Relaxed crystal structures

K2Mg(SeO3)2 (R-3m), relaxed in HSE06:
{"group": "R-3m", "cell": {"a": 5.548, "c": 18.642}, "sites": [["K", "6c", 0, 0, 0.1941], ["Mg", "3a", 0, 0, 0], ["Se", "6c", 0, 0, 0.3679], ["O", "18h", 0.16, 0.84, 0.5946]]}

Ba2MgB2S6 (R-3m), relaxed in HSE06:
{"group": "R-3m", "cell": {"a": 6.511, "c": 20.389}, "sites": [["Ba", "6c", 0, 0, 0.2255], ["Mg", "3a", 0, 0, 0], ["B", "6c", 0, 0, 0.414], ["S", "18h", 0.1607, 0.8393, 0.5826]]}

Tl2Mg(CO3)2 (R-3m), relaxed in HSE06:
{"group": "R-3m", "cell": {"a": 5.086, "c": 23.161}, "sites": [["Tl", "6c", 0, 0, 0.2273], ["Mg", "3a", 0, 0, 0], ["C", "6c", 0, 0, 0.3859], ["O", "18h", 0.1451, 0.8549, 0.6126]]}

K2Ti(BO3)2 (R-3m), relaxed in HSE06:
{"group": "R-3m", "cell": {"a": 5.121, "c": 17.399}, "sites": [["K", "6c", 0, 0, 0.2098], ["Ti", "3a", 0, 0, 0], ["B", "6c", 0, 0, 0.3973], ["O", "18h", 0.1548, 0.8452, 0.6007]]}

K2TiAs2O6 (R-3m), relaxed in r2SCAN:
{"group": "R-3m", "cell": {"a": 5.516, "c": 18.426}, "sites": [["K", "6c", 0, 0, 0.19], ["Ti", "3a", 0, 0, 0], ["As", "6c", 0, 0, 0.357], ["O", "18h", 0.1676, 0.8324, 0.6005]]}

Cs2TiAs2O6 (R-3m), relaxed in HSE06:
{"group": "R-3m", "cell": {"a": 5.538, "c": 22.17}, "sites": [["Cs", "6c", 0, 0, 0.2061], ["Ti", "3a", 0, 0, 0], ["As", "6c", 0, 0, 0.3525], ["O", "18h", 0.1668, 0.8332, 0.6125]]}

K2SnAs2O6 (R-3m), relaxed in HSE06:
{"group": "R-3m", "cell": {"a": 5.569, "c": 18.864}, "sites": [["K", "6c", 0, 0, 0.1933], ["Sn", "3a", 0, 0, 0], ["As", "6c", 0, 0, 0.3604], ["O", "18h", 0.164, 0.836, 0.5972]]}

Rb2HfSb2O6 (R-3m), relaxed in HSE06:
{"group": "R-3m", "cell": {"a": 5.964, "c": 19.983}, "sites": [["Rb", "6c", 0, 0, 0.1845], ["Hf", "3a", 0, 0, 0], ["Sb", "6c", 0, 0, 0.3548], ["O", "18h", 0.1702, 0.8298, 0.6023]]}

K2ZrAs2O6 (R-3m), relaxed in HSE06:
{"group": "R-3m", "cell": {"a": 5.666, "c": 18.839}, "sites": [["K", "6c", 0, 0, 0.1938], ["Zr", "3a", 0, 0, 0], ["As", "6c", 0, 0, 0.362], ["O", "18h", 0.1627, 0.8373, 0.5975]]}

Tl2HfAs2O6 (R-3m), relaxed in HSE06:
{"group": "R-3m", "cell": {"a": 5.686, "c": 20.912}, "sites": [["Tl", "6c", 0, 0, 0.2106], ["Hf", "3a", 0, 0, 0], ["As", "6c", 0, 0, 0.3566], ["O", "18h", 0.1609, 0.8391, 0.6073]]}

K2GeAs2O6 (R-3m), relaxed in HSE06:
{"group": "R-3m", "cell": {"a": 5.387, "c": 18.599}, "sites": [["K", "6c", 0, 0, 0.19], ["Ge", "3a", 0, 0, 0], ["As", "6c", 0, 0, 0.3538], ["O", "18h", 0.1699, 0.8301, 0.6025]]}

K2ZrAs2O6 (R-3m), relaxed in r2SCAN:
{"group": "R-3m", "cell": {"a": 5.663, "c": 18.706}, "sites": [["K", "6c", 0, 0, 0.1934], ["Zr", "3a", 0, 0, 0], ["As", "6c", 0, 0, 0.3626], ["O", "18h", 0.1631, 0.8369, 0.5961]]}
